Relaxed surfaces of NbTe6Ge (Pm)

Miller indices refer to the conventional cell with roughly a = 5.8 Å, b = 3.8 Å, c = 10.0 Å, beta = 98.0°. A slab's termination, or an adsorbate's site, needn't be the most stable one. Unless it was free, the lattice is the bulk crystal's, which may come from another functional.

A (001) slab (4 Ge, 4 Nb and 24 Te atoms), relaxed in r2SCAN+rVV10 with the first 14 atoms held:
32
Lattice="5.9187 0 0 0 7.4346 0 0 0 32.5622" pbc="T T F"
Ge 5.638 1.859 12.187
Ge 5.638 5.576 12.187
Te 5.183 0 14.318
Te 5.183 3.717 14.318
Te 2.45 0 14.787
Te 2.45 3.717 14.787
Te 1.04 1.859 17.775
Te 4.138 1.859 17.808
Te 1.04 5.576 17.775
Te 4.138 5.576 17.808
Nb 5.568 0 19.457
Nb 5.568 3.717 19.457
Te 2.539 0 20.456
Te 2.539 3.717 20.456
Te 1.705 1.859 7.399
Te 4.514 1.859 7.372
Te 1.706 5.576 7.398
Te 4.514 5.576 7.372
Nb 3.133 0 9.08
Nb 3.133 3.717 9.08
Te 0.099 0 10.087
Te 0.099 3.718 10.087
Te 3.028 1.859 11.249
Te 3.028 5.576 11.249
Te 5.429 5.576 21.642
Te 5.494 1.859 21.658
Ge 2.24 1.859 22.519
Ge 2.086 5.576 22.545
Te 1.728 3.759 24.706
Te 1.728 7.393 24.706
Te 4.396 4.133 25.366
Te 4.396 7.019 25.366

A (10-1) slab (8 Ge, 8 Nb and 48 Te atoms), relaxed in r2SCAN+rVV10 with the first 14 atoms held:
64
Lattice="7.4346 0 0 0 10.9553 0 0 0 35.3316" pbc="T T F"
Te 1.859 5.471 16.152
Te 5.576 5.471 16.152
Te 1.859 9.609 16.337
Te 5.576 9.609 16.337
Te 0 1.935 16.721
Te 3.717 1.935 16.721
Te 0 7.545 18.611
Te 3.717 7.545 18.611
Ge 1.859 5.415 18.915
Ge 5.576 5.415 18.915
Te 0 3.25 19.163
Te 3.717 3.25 19.163
Te 1.859 10.564 19.283
Te 5.576 10.564 19.283
Te 5.829 10.813 6.548
Te 3.708 3.239 7.813
Te 0.6 9.851 7.803
Te 7.401 3.247 7.885
Te 1.835 6.031 8.049
Te 5.59 6.001 8.031
Ge 5.423 1.257 8.854
Ge 1.737 1.22 9.029
Nb 3.73 5.286 10.037
Nb 7.424 5.265 10.07
Te 3.638 10.707 10.207
Te 1.857 7.375 10.545
Te 5.577 7.415 10.503
Te 7.352 10.89 10.614
Te 5.556 3.344 10.987
Te 1.891 3.371 10.99
Te 3.722 5.594 13.121
Te 7.43 5.616 13.099
Te 7.424 1.233 13.509
Ge 1.826 3.342 13.727
Ge 5.606 3.319 13.717
Te 1.856 8.632 13.655
Te 5.57 8.632 13.656
Te 3.711 1.325 13.808
Nb 3.712 7.565 15.542
Nb 7.434 7.565 15.541
Nb 3.709 9.348 21.104
Nb 0.01 9.351 21.089
Te 1.855 7.203 21.572
Te 5.584 7.21 21.62
Te 1.857 0.422 22.074
Te 5.577 0.396 22.053
Te 3.694 3.634 22.281
Te 0.024 3.747 22.527
Te 3.706 9.045 24.049
Te 0.032 9.076 24.04
Ge 1.845 7.053 24.519
Ge 5.639 7.156 24.55
Te 3.811 4.902 24.795
Te 0.025 4.899 24.977
Te 1.855 1.112 25.074
Te 5.546 1.058 25.103
Nb 3.642 10.453 26.579
Nb 7.424 10.499 26.573
Te 1.844 8.312 27.065
Te 5.588 8.421 27.239
Te 2.974 3.92 27.385
Te 1.796 0.606 28.368
Te 5.483 0.444 28.507
Te 5.32 3.362 28.538
